Relaxed structures from a DFT study of the Σ57 (558)[1-10] symmetric tilt grain boundary in bcc Mo

They can include metastable forms and reference structures, such as a clean host or a free molecule. Learned potentials proposed many of the starting structures, and made any amorphous part.

One form of the boundary (Mo88), relaxed in r2SCAN:
88
Lattice="4.4559 0 0 2.2279 11.8939 0 0 0 26.2736" pbc="T T T"
Mo 3.342 1.357 0.362
Mo 3.342 4.097 0.65
Mo 3.342 6.796 0.845
Mo 3.342 9.487 1.12
Mo 1.114 0.321 1.504
Mo 1.114 3.045 1.852
Mo 1.114 5.745 2.069
Mo 5.57 8.44 2.292
Mo 5.57 11.198 2.645
Mo 3.342 2.007 3.025
Mo 3.342 4.678 3.317
Mo 3.342 7.378 3.49
Mo 3.342 10.125 3.726
Mo 1.114 1.012 4.21
Mo 1.114 3.664 4.521
Mo 5.57 6.347 4.714
Mo 5.57 9.059 4.871
Mo 3.342 0.011 5.356
Mo 3.342 2.652 5.827
Mo 3.342 5.326 5.974
Mo 3.342 8.003 6.078
Mo 3.342 10.691 6.173
Mo 1.114 1.806 7.077
Mo 1.114 4.386 7.26
Mo 5.57 7.048 7.306
Mo 5.57 9.728 7.384
Mo 3.342 11.537 8.451
Mo 3.342 6.214 8.629
Mo 3.342 8.851 8.604
Mo 3.342 3.542 8.68
Mo 3.342 0.904 9.158
Mo 5.57 10.127 9.911
Mo 5.57 7.435 9.985
Mo 1.114 4.725 10.076
Mo 1.114 2.044 10.278
Mo 3.342 11.152 10.925
Mo 3.342 8.394 11.211
Mo 3.342 5.693 11.319
Mo 3.342 3.015 11.522
Mo 3.342 0.38 11.951
Mo 5.57 9.473 12.385
Mo 5.57 6.743 12.568
Mo 1.114 4.051 12.75
Mo 1.114 1.389 13.09
Mo 3.342 10.537 13.499
Mo 3.342 7.797 13.786
Mo 3.342 5.098 13.982
Mo 3.342 2.406 14.257
Mo 5.57 11.573 14.641
Mo 5.57 8.849 14.988
Mo 5.57 6.149 15.206
Mo 1.114 3.454 15.429
Mo 1.114 0.696 15.782
Mo 3.342 9.887 16.162
Mo 3.342 7.216 16.454
Mo 3.342 4.515 16.627
Mo 3.342 1.768 16.862
Mo 5.57 10.882 17.347
Mo 5.57 8.23 17.658
Mo 1.114 5.547 17.85
Mo 1.114 2.835 18.007
Mo 3.342 11.883 18.493
Mo 3.342 9.242 18.964
Mo 3.342 6.568 19.11
Mo 3.342 3.891 19.215
Mo 3.342 1.203 19.31
Mo 5.57 10.088 20.214
Mo 1.114 4.846 20.443
Mo 5.57 7.508 20.397
Mo 1.114 2.166 20.521
Mo 3.342 0.357 21.588
Mo 3.342 3.043 21.741
Mo 3.342 5.68 21.766
Mo 3.342 8.352 21.816
Mo 3.342 10.99 22.295
Mo 1.114 1.767 23.048
Mo 1.114 4.459 23.122
Mo 5.57 7.169 23.213
Mo 5.57 9.85 23.415
Mo 3.342 0.742 24.062
Mo 3.342 3.5 24.348
Mo 3.342 6.201 24.456
Mo 3.342 8.879 24.658
Mo 3.342 11.514 25.088
Mo 1.114 2.421 25.522
Mo 1.114 5.151 25.705
Mo 5.57 7.843 25.887
Mo 5.57 10.505 26.226

One form of the boundary (Mo84), relaxed in r2SCAN:
84
Lattice="4.4559 0 0 2.2279 11.8939 0 0 0 25.1357" pbc="T T T"
Mo 3.342 1.287 0.271
Mo 3.342 4.007 0.635
Mo 3.342 6.814 0.879
Mo 3.342 9.547 1.133
Mo 1.114 0.285 1.481
Mo 1.114 2.96 1.802
Mo 1.114 5.725 2.056
Mo 5.57 8.517 2.325
Mo 5.57 11.181 2.678
Mo 3.342 1.918 3.014
Mo 3.342 4.647 3.222
Mo 3.342 7.444 3.436
Mo 3.342 10.19 3.879
Mo 1.114 0.923 4.215
Mo 1.114 3.608 4.428
Mo 5.57 6.353 4.591
Mo 5.57 9.198 5.046
Mo 5.57 11.82 5.519
Mo 3.342 2.6 5.68
Mo 3.342 5.291 5.788
Mo 3.342 7.992 5.884
Mo 3.342 10.978 6.777
Mo 1.114 1.658 6.971
Mo 1.114 4.326 7.015
Mo 5.57 7.021 7.098
Mo 3.342 8.838 8.167
Mo 3.342 3.496 8.326
Mo 3.342 6.139 8.306
Mo 3.342 0.832 8.385
Mo 5.57 10.106 8.871
Mo 5.57 7.451 9.619
Mo 1.114 4.754 9.688
Mo 1.114 2.043 9.779
Mo 3.342 11.252 9.987
Mo 3.342 8.482 10.639
Mo 3.342 5.708 10.916
Mo 3.342 2.99 11.022
Mo 3.342 0.321 11.234
Mo 5.57 9.603 11.681
Mo 5.57 6.795 12.078
Mo 1.114 4.03 12.266
Mo 1.114 1.338 12.484
Mo 3.342 10.607 12.839
Mo 3.342 7.887 13.203
Mo 3.342 5.08 13.447
Mo 3.342 2.347 13.701
Mo 5.57 11.608 14.049
Mo 5.57 8.934 14.37
Mo 5.57 6.169 14.624
Mo 1.114 3.377 14.893
Mo 1.114 0.713 15.246
Mo 3.342 9.976 15.582
Mo 3.342 7.247 15.789
Mo 3.342 4.45 16.004
Mo 3.342 1.703 16.447
Mo 5.57 10.97 16.783
Mo 5.57 8.286 16.996
Mo 1.114 5.54 17.159
Mo 1.114 2.696 17.614
Mo 1.114 0.074 18.087
Mo 3.342 9.294 18.248
Mo 3.342 6.603 18.356
Mo 3.342 3.902 18.452
Mo 3.342 0.916 19.345
Mo 5.57 10.236 19.539
Mo 5.57 7.568 19.583
Mo 1.114 4.873 19.666
Mo 3.342 3.056 20.735
Mo 3.342 5.755 20.874
Mo 3.342 8.398 20.894
Mo 3.342 11.062 20.953
Mo 1.114 1.788 21.439
Mo 1.114 4.443 22.187
Mo 5.57 7.14 22.256
Mo 5.57 9.851 22.347
Mo 3.342 0.642 22.555
Mo 3.342 3.412 23.207
Mo 3.342 6.186 23.483
Mo 3.342 8.904 23.589
Mo 3.342 11.573 23.802
Mo 1.114 2.291 24.249
Mo 1.114 5.099 24.646
Mo 5.57 7.864 24.834
Mo 5.57 10.555 25.052

One form of the boundary (Mo174), relaxed in r2SCAN:
174
Lattice="8.9117 0 0 2.2279 11.8939 0 0 0 26.0292" pbc="T T T"
Mo 3.342 1.685 0.305
Mo 7.798 1.743 0.423
Mo 3.342 4.458 0.632
Mo 7.799 4.474 0.643
Mo 3.345 7.183 0.821
Mo 7.796 7.187 0.822
Mo 3.341 9.873 1.09
Mo 7.799 9.872 1.093
Mo 1.125 0.667 1.474
Mo 5.56 0.665 1.475
Mo 1.127 3.405 1.831
Mo 5.557 3.404 1.832
Mo 5.567 6.117 2.055
Mo 10.029 6.117 2.056
Mo 5.576 8.833 2.276
Mo 10.021 8.831 2.272
Mo 10.025 11.55 2.628
Mo 5.571 11.551 2.616
Mo 3.343 2.36 2.986
Mo 7.797 2.368 3.009
Mo 3.344 5.05 3.281
Mo 7.797 5.053 3.28
Mo 3.343 7.776 3.465
Mo 7.798 7.777 3.469
Mo 3.343 10.512 3.753
Mo 7.798 10.526 3.784
Mo 5.568 1.349 4.175
Mo 1.116 1.356 4.181
Mo 1.117 4.005 4.501
Mo 5.568 3.999 4.509
Mo 5.572 6.714 4.676
Mo 10.024 6.714 4.674
Mo 5.58 9.458 4.871
Mo 10.016 9.454 4.873
Mo 3.353 0.358 5.314
Mo 7.787 0.359 5.317
Mo 3.345 2.957 5.759
Mo 7.796 2.958 5.759
Mo 3.341 5.662 5.911
Mo 7.8 5.663 5.911
Mo 3.343 8.367 6.029
Mo 7.798 8.381 6.034
Mo 3.342 11.121 6.312
Mo 7.798 11.191 6.443
Mo 1.116 2.008 6.995
Mo 5.568 1.954 7.009
Mo 1.114 4.692 7.152
Mo 5.57 4.695 7.164
Mo 5.57 7.406 7.226
Mo 10.026 7.409 7.227
Mo 5.587 10.142 7.333
Mo 10.01 10.14 7.332
Mo 3.505 0.865 8.308
Mo 7.637 0.874 8.308
Mo 3.361 3.498 8.549
Mo 7.778 3.506 8.546
Mo 3.342 6.185 8.582
Mo 7.798 6.22 8.571
Mo 3.343 8.841 8.592
Mo 7.796 8.891 8.575
Mo 3.34 11.536 8.754
Mo 5.56 9.728 9.79
Mo 10.033 9.724 9.788
Mo 1.108 4.381 9.933
Mo 5.575 4.381 9.94
Mo 5.572 7.049 9.878
Mo 10.022 7.05 9.877
Mo 5.57 1.699 10.025
Mo 1.115 1.799 10.124
Mo 7.797 10.948 10.599
Mo 3.341 10.713 10.997
Mo 3.342 8.018 11.095
Mo 7.797 8.073 11.079
Mo 3.342 5.342 11.199
Mo 7.797 5.352 11.199
Mo 3.356 2.658 11.336
Mo 7.784 2.657 11.333
Mo 3.377 0.034 11.747
Mo 7.763 0.036 11.746
Mo 5.598 9.116 12.256
Mo 9.997 9.116 12.255
Mo 10.02 6.378 12.448
Mo 5.574 6.378 12.45
Mo 1.111 3.685 12.629
Mo 5.572 3.676 12.611
Mo 1.114 1.03 12.931
Mo 5.57 1.027 12.921
Mo 7.797 10.209 13.32
Mo 3.342 10.151 13.438
Mo 7.798 7.436 13.647
Mo 3.341 7.42 13.658
Mo 3.343 4.707 13.837
Mo 7.795 4.711 13.836
Mo 3.341 2.022 14.108
Mo 7.799 2.021 14.104
Mo 5.58 11.229 14.49
Mo 10.015 11.227 14.488
Mo 5.582 8.49 14.846
Mo 10.012 8.489 14.846
Mo 1.111 5.777 15.071
Mo 5.572 5.777 15.07
Mo 1.119 3.063 15.287
Mo 5.564 3.061 15.29
Mo 1.115 0.344 15.643
Mo 5.569 0.343 15.631
Mo 3.342 9.526 16.024
Mo 7.797 9.534 16.001
Mo 3.343 6.841 16.295
Mo 7.796 6.844 16.295
Mo 3.342 4.117 16.483
Mo 7.797 4.118 16.48
Mo 3.342 1.368 16.799
Mo 7.797 1.382 16.767
Mo 5.572 10.545 17.189
Mo 10.024 10.538 17.195
Mo 5.571 7.895 17.523
Mo 10.023 7.889 17.516
Mo 1.115 5.18 17.689
Mo 5.567 5.18 17.691
Mo 1.123 2.44 17.887
Mo 5.56 2.436 17.885
Mo 3.353 11.535 18.332
Mo 7.787 11.536 18.328
Mo 3.344 8.936 18.773
Mo 7.795 8.937 18.773
Mo 3.34 6.231 18.926
Mo 7.798 6.232 18.925
Mo 3.342 3.513 19.049
Mo 7.797 3.527 19.044
Mo 7.798 0.773 19.327
Mo 3.342 0.703 19.457
Mo 5.572 9.94 20.023
Mo 10.024 9.886 20.01
Mo 1.113 4.485 20.242
Mo 5.569 4.488 20.24
Mo 5.569 7.199 20.178
Mo 10.025 7.201 20.167
Mo 1.13 1.754 20.347
Mo 5.553 1.752 20.347
Mo 3.503 11.019 21.322
Mo 7.634 11.029 21.323
Mo 3.344 3.003 21.589
Mo 7.796 3.053 21.607
Mo 3.342 5.674 21.585
Mo 7.797 5.709 21.597
Mo 3.362 8.388 21.561
Mo 7.779 8.396 21.563
Mo 7.8 0.358 21.769
Mo 1.107 2.17 22.803
Mo 5.579 2.166 22.804
Mo 1.118 4.844 22.891
Mo 5.568 4.845 22.892
Mo 10.031 7.513 22.948
Mo 5.565 7.513 22.954
Mo 5.57 10.195 23.04
Mo 10.025 10.095 23.139
Mo 3.343 0.946 23.613
Mo 7.799 1.181 24.012
Mo 3.343 3.821 24.094
Mo 7.798 3.876 24.11
Mo 3.343 6.541 24.214
Mo 7.797 6.552 24.214
Mo 3.356 9.237 24.347
Mo 7.784 9.236 24.35
Mo 3.376 11.858 24.76
Mo 7.763 11.86 24.762
Mo 1.143 2.778 25.269
Mo 5.541 2.778 25.271
Mo 1.12 5.516 25.463
Mo 5.565 5.515 25.465
Mo 5.568 8.218 25.625
Mo 10.028 8.209 25.644
Mo 5.57 10.867 25.935
Mo 10.026 10.864 25.946

One form of the boundary (Mo170), relaxed in r2SCAN:
170
Lattice="8.9117 0 0 2.2279 11.8939 0 0 0 25.436" pbc="T T T"
Mo 1.1 1.149 0.299
Mo 5.584 1.152 0.29
Mo 1.103 3.895 0.703
Mo 5.582 3.896 0.702
Mo 5.564 6.675 0.906
Mo 10.032 6.679 0.904
Mo 5.567 9.386 1.141
Mo 10.028 9.396 1.124
Mo 3.338 0.14 1.483
Mo 7.802 0.157 1.47
Mo 7.799 2.833 1.846
Mo 3.341 2.837 1.857
Mo 3.342 5.595 2.1
Mo 7.799 5.6 2.097
Mo 3.342 8.368 2.34
Mo 7.798 8.356 2.294
Mo 7.799 11.055 2.648
Mo 3.342 11.046 2.67
Mo 1.115 1.796 3.045
Mo 5.57 1.803 3.025
Mo 1.115 4.53 3.282
Mo 5.569 4.531 3.284
Mo 5.559 7.289 3.486
Mo 10.037 7.293 3.484
Mo 5.553 10.048 3.84
Mo 10.043 10.049 3.829
Mo 3.338 0.792 4.239
Mo 7.803 0.793 4.235
Mo 3.343 3.476 4.502
Mo 7.797 3.472 4.497
Mo 3.341 6.223 4.676
Mo 7.799 6.203 4.669
Mo 7.798 8.974 4.86
Mo 3.342 9.044 5.038
Mo 7.799 11.729 5.415
Mo 3.341 11.691 5.496
Mo 1.117 2.486 5.734
Mo 5.568 2.472 5.723
Mo 1.118 5.173 5.878
Mo 5.567 5.171 5.88
Mo 5.555 7.9 5.995
Mo 10.041 7.906 5.994
Mo 5.491 10.781 6.7
Mo 10.103 10.775 6.692
Mo 3.34 1.489 7.02
Mo 7.8 1.49 7.021
Mo 3.347 4.177 7.128
Mo 7.794 4.16 7.13
Mo 7.798 6.845 7.204
Mo 3.341 6.893 7.217
Mo 7.796 9.531 7.257
Mo 5.568 0.643 8.329
Mo 1.114 0.695 8.377
Mo 1.115 3.289 8.382
Mo 5.57 3.253 8.386
Mo 1.116 5.95 8.413
Mo 5.568 5.941 8.417
Mo 5.521 8.673 8.373
Mo 10.074 8.68 8.374
Mo 3.343 10.109 9.084
Mo 7.796 10.221 9.544
Mo 7.799 7.559 9.725
Mo 3.35 2.177 9.833
Mo 7.79 2.184 9.835
Mo 3.346 4.896 9.781
Mo 7.794 4.905 9.776
Mo 3.341 7.535 9.754
Mo 5.499 11.362 10.159
Mo 10.094 11.362 10.161
Mo 5.57 8.582 10.885
Mo 10.026 8.588 10.887
Mo 1.111 5.862 11.095
Mo 5.573 5.866 11.1
Mo 1.113 3.154 11.154
Mo 5.572 3.158 11.171
Mo 1.111 0.486 11.36
Mo 5.574 0.534 11.423
Mo 3.342 9.708 11.864
Mo 7.797 9.671 11.994
Mo 3.339 6.913 12.27
Mo 7.801 6.904 12.257
Mo 3.342 4.159 12.409
Mo 7.799 4.164 12.417
Mo 3.333 1.475 12.613
Mo 7.807 1.48 12.62
Mo 5.555 10.742 13.008
Mo 10.04 10.744 13.017
Mo 5.558 7.998 13.42
Mo 10.037 7.999 13.421
Mo 1.108 5.215 13.622
Mo 5.576 5.219 13.624
Mo 1.112 2.498 13.842
Mo 5.573 2.508 13.859
Mo 3.338 11.737 14.188
Mo 7.802 11.754 14.201
Mo 3.341 9.061 14.564
Mo 7.799 9.057 14.575
Mo 3.341 6.294 14.815
Mo 7.798 6.299 14.818
Mo 3.341 3.538 15.012
Mo 7.798 3.526 15.058
Mo 3.341 0.839 15.366
Mo 7.798 0.848 15.388
Mo 5.57 10.09 15.743
Mo 10.025 10.098 15.763
Mo 5.571 7.363 16.002
Mo 10.025 7.364 16
Mo 1.102 4.601 16.202
Mo 5.581 4.605 16.204
Mo 1.097 1.845 16.547
Mo 5.587 1.846 16.558
Mo 3.337 11.101 16.953
Mo 7.802 11.102 16.957
Mo 3.343 8.422 17.215
Mo 7.796 8.418 17.22
Mo 3.34 5.691 17.387
Mo 7.799 5.671 17.394
Mo 3.342 2.92 17.578
Mo 7.798 2.85 17.756
Mo 3.34 0.165 18.133
Mo 7.799 0.203 18.214
Mo 5.572 9.421 18.441
Mo 10.023 9.408 18.452
Mo 5.572 6.723 18.598
Mo 10.022 6.721 18.596
Mo 1.099 3.988 18.712
Mo 5.585 3.994 18.714
Mo 1.037 1.119 19.41
Mo 5.649 1.113 19.418
Mo 3.34 10.403 19.739
Mo 7.8 10.405 19.738
Mo 3.346 7.734 19.848
Mo 7.793 7.716 19.846
Mo 3.341 5.049 19.922
Mo 7.798 5.001 19.935
Mo 3.344 2.363 19.975
Mo 5.571 11.251 21.047
Mo 1.066 3.214 21.092
Mo 5.618 3.221 21.091
Mo 10.023 5.944 21.131
Mo 5.572 5.953 21.135
Mo 5.57 8.641 21.104
Mo 10.025 8.605 21.1
Mo 10.026 11.199 21.095
Mo 7.797 1.785 21.802
Mo 3.344 1.673 22.262
Mo 3.341 4.335 22.443
Mo 7.798 4.359 22.472
Mo 3.346 6.989 22.494
Mo 7.793 6.997 22.499
Mo 3.35 9.71 22.553
Mo 7.79 9.717 22.551
Mo 1.046 0.532 22.88
Mo 5.641 0.532 22.877
Mo 1.114 3.306 23.605
Mo 5.57 3.311 23.603
Mo 5.567 6.028 23.818
Mo 10.028 6.032 23.813
Mo 5.568 8.736 23.889
Mo 10.027 8.74 23.872
Mo 5.566 11.36 24.141
Mo 10.029 11.408 24.078
Mo 7.798 2.186 24.582
Mo 3.343 2.223 24.712
Mo 3.339 4.99 24.975
Mo 7.8 4.981 24.988
Mo 3.341 7.73 25.135
Mo 7.798 7.735 25.127
Mo 3.333 10.414 25.338
Mo 7.806 10.419 25.331

The cleaved cell (Mo88), relaxed in r2SCAN:
88
Lattice="4.4559 0 0 2.2279 11.8939 0 0 0 39.2736" pbc="T T F"
Mo 3.342 11.703 6.995
Mo 3.342 9.053 7.209
Mo 3.342 6.358 7.485
Mo 3.342 3.64 7.75
Mo 3.342 0.889 7.973
Mo 5.57 10.062 8.192
Mo 5.57 7.368 8.469
Mo 1.114 4.658 8.755
Mo 1.114 2.011 8.995
Mo 3.342 11.17 9.373
Mo 3.342 8.474 9.658
Mo 3.342 5.768 9.93
Mo 3.342 3.048 10.202
Mo 3.342 0.311 10.516
Mo 5.57 9.488 10.841
Mo 5.57 6.79 11.118
Mo 1.114 4.082 11.404
Mo 1.114 1.359 11.709
Mo 3.342 10.525 12.055
Mo 3.342 7.828 12.364
Mo 3.342 5.132 12.62
Mo 3.342 2.383 12.872
Mo 5.57 11.542 13.212
Mo 5.57 8.847 13.538
Mo 5.57 6.166 13.81
Mo 1.114 3.449 14.047
Mo 1.114 0.682 14.375
Mo 3.342 9.881 14.727
Mo 3.342 7.234 15.037
Mo 3.342 4.518 15.219
Mo 3.342 1.755 15.452
Mo 5.57 10.875 15.906
Mo 5.57 8.235 16.237
Mo 1.114 5.554 16.444
Mo 1.114 2.836 16.605
Mo 3.342 11.877 17.061
Mo 3.342 9.236 17.544
Mo 3.342 6.561 17.703
Mo 3.342 3.879 17.811
Mo 3.342 1.182 17.907
Mo 5.57 10.078 18.808
Mo 1.114 4.836 19.044
Mo 5.57 7.503 19.001
Mo 1.114 2.143 19.112
Mo 3.342 0.342 20.192
Mo 3.342 3.022 20.341
Mo 3.342 5.659 20.371
Mo 3.342 8.333 20.424
Mo 3.342 10.975 20.906
Mo 1.114 1.764 21.644
Mo 1.114 4.471 21.727
Mo 5.57 7.174 21.824
Mo 5.57 9.845 22.04
Mo 3.342 0.738 22.665
Mo 3.342 3.502 22.95
Mo 3.342 6.212 23.072
Mo 3.342 8.879 23.285
Mo 3.342 11.512 23.711
Mo 1.114 2.415 24.128
Mo 1.114 5.165 24.313
Mo 5.57 7.856 24.522
Mo 5.57 10.506 24.839
Mo 3.342 1.34 25.235
Mo 3.342 4.107 25.507
Mo 3.342 6.815 25.736
Mo 3.342 9.494 26.032
Mo 1.114 0.293 26.39
Mo 1.114 3.054 26.685
Mo 1.114 5.783 26.923
Mo 5.57 8.479 27.204
Mo 5.57 11.183 27.557
Mo 3.342 2.007 27.876
Mo 3.342 4.733 28.161
Mo 3.342 7.437 28.426
Mo 3.342 10.142 28.75
Mo 1.114 0.977 29.075
Mo 1.114 3.709 29.354
Mo 5.57 6.419 29.616
Mo 5.57 9.113 29.897
Mo 5.57 11.846 30.288
Mo 3.342 2.592 30.526
Mo 3.342 5.311 30.81
Mo 3.342 8.007 31.083
Mo 3.342 10.719 31.303
Mo 1.114 1.567 31.525
Mo 1.114 4.3 31.79
Mo 5.57 6.997 32.065
Mo 5.57 9.642 32.279

The cleaved cell (Mo88), relaxed in r2SCAN:
88
Lattice="4.4559 0 0 2.2279 11.8939 0 0 0 39.2736" pbc="T T F"
Mo 1.114 5.231 6.699
Mo 1.114 2.583 6.916
Mo 3.342 11.759 7.197
Mo 3.342 9.039 7.457
Mo 3.342 6.304 7.685
Mo 3.342 3.59 7.895
Mo 3.342 0.882 8.177
Mo 5.57 10.061 8.46
Mo 5.57 7.427 8.705
Mo 1.114 4.697 9.082
Mo 1.114 1.993 9.358
Mo 3.342 11.169 9.633
Mo 3.342 8.455 9.915
Mo 3.342 5.735 10.233
Mo 3.342 3.013 10.546
Mo 3.342 0.289 10.818
Mo 5.57 9.483 11.128
Mo 5.57 6.792 11.434
Mo 1.114 4.067 11.743
Mo 1.114 1.324 12.039
Mo 3.342 10.498 12.338
Mo 3.342 7.81 12.634
Mo 3.342 5.12 12.916
Mo 3.342 2.357 13.176
Mo 5.57 11.517 13.507
Mo 5.57 8.838 13.842
Mo 5.57 6.165 14.114
Mo 1.114 3.442 14.343
Mo 1.114 0.665 14.658
Mo 3.342 9.865 15.018
Mo 3.342 7.214 15.331
Mo 3.342 4.502 15.52
Mo 3.342 1.737 15.756
Mo 5.57 10.86 16.213
Mo 5.57 8.22 16.537
Mo 1.114 5.535 16.746
Mo 1.114 2.806 16.91
Mo 3.342 11.844 17.379
Mo 3.342 9.212 17.84
Mo 3.342 6.542 18.001
Mo 3.342 3.864 18.113
Mo 3.342 1.164 18.207
Mo 5.57 10.054 19.111
Mo 1.114 4.815 19.343
Mo 5.57 7.486 19.303
Mo 1.114 2.127 19.408
Mo 3.342 0.315 20.488
Mo 3.342 3 20.634
Mo 3.342 5.642 20.672
Mo 3.342 8.312 20.715
Mo 3.342 10.959 21.211
Mo 1.114 1.734 21.946
Mo 1.114 4.43 22.027
Mo 5.57 7.135 22.13
Mo 5.57 9.801 22.329
Mo 3.342 0.707 22.968
Mo 3.342 3.471 23.245
Mo 3.342 6.18 23.366
Mo 3.342 8.848 23.576
Mo 3.342 11.476 23.982
Mo 1.114 2.378 24.424
Mo 1.114 5.115 24.615
Mo 5.57 7.815 24.824
Mo 5.57 10.482 25.141
Mo 3.342 1.313 25.529
Mo 3.342 4.077 25.807
Mo 3.342 6.786 26.009
Mo 3.342 9.476 26.315
Mo 1.114 0.275 26.71
Mo 1.114 3.016 27.021
Mo 1.114 5.733 27.245
Mo 5.57 8.427 27.489
Mo 5.57 11.165 27.861
Mo 3.342 2.001 28.199
Mo 3.342 4.725 28.453
Mo 3.342 7.409 28.68
Mo 3.342 10.084 29.016
Mo 1.114 0.933 29.437
Mo 1.114 3.608 29.646
Mo 5.57 6.347 29.944
Mo 5.57 9.083 30.145
Mo 5.57 11.797 30.46
Mo 3.342 2.613 30.677
Mo 3.342 5.288 30.941
Mo 3.342 7.977 31.361
Mo 3.342 10.595 31.518
Mo 5.57 7.129 32.364
Mo 5.57 9.596 32.574
